Relaxed structures from a DFT study of the gas-phase abstraction In(CH3)3 + OH → In(CH2)(CH3)2 + H2O

They can include metastable forms and fragments. Learned potentials proposed many of the starting structures.

The reactants' complex (3 C, 10 H, 1 In and 1 O atoms, doublet), relaxed in ωB97X-D3(BJ):
15
pbc="F F F"
In 0.248 -0.295 0.531
C -0.957 -1.985 0.002
H -2.014 -1.709 -0.124
H -0.593 -2.429 -0.937
H -0.895 -2.754 0.789
C -0.031 1.474 1.694
H 0.133 1.253 2.76
H -1.043 1.889 1.579
H 0.708 2.228 1.384
C -0.048 1.032 -1.825
H -0.597 0.258 -2.368
H -0.588 1.907 -1.453
H 1.043 1.065 -1.895
O 2.213 -0.544 0.137
H 2.421 -1.39 -0.272
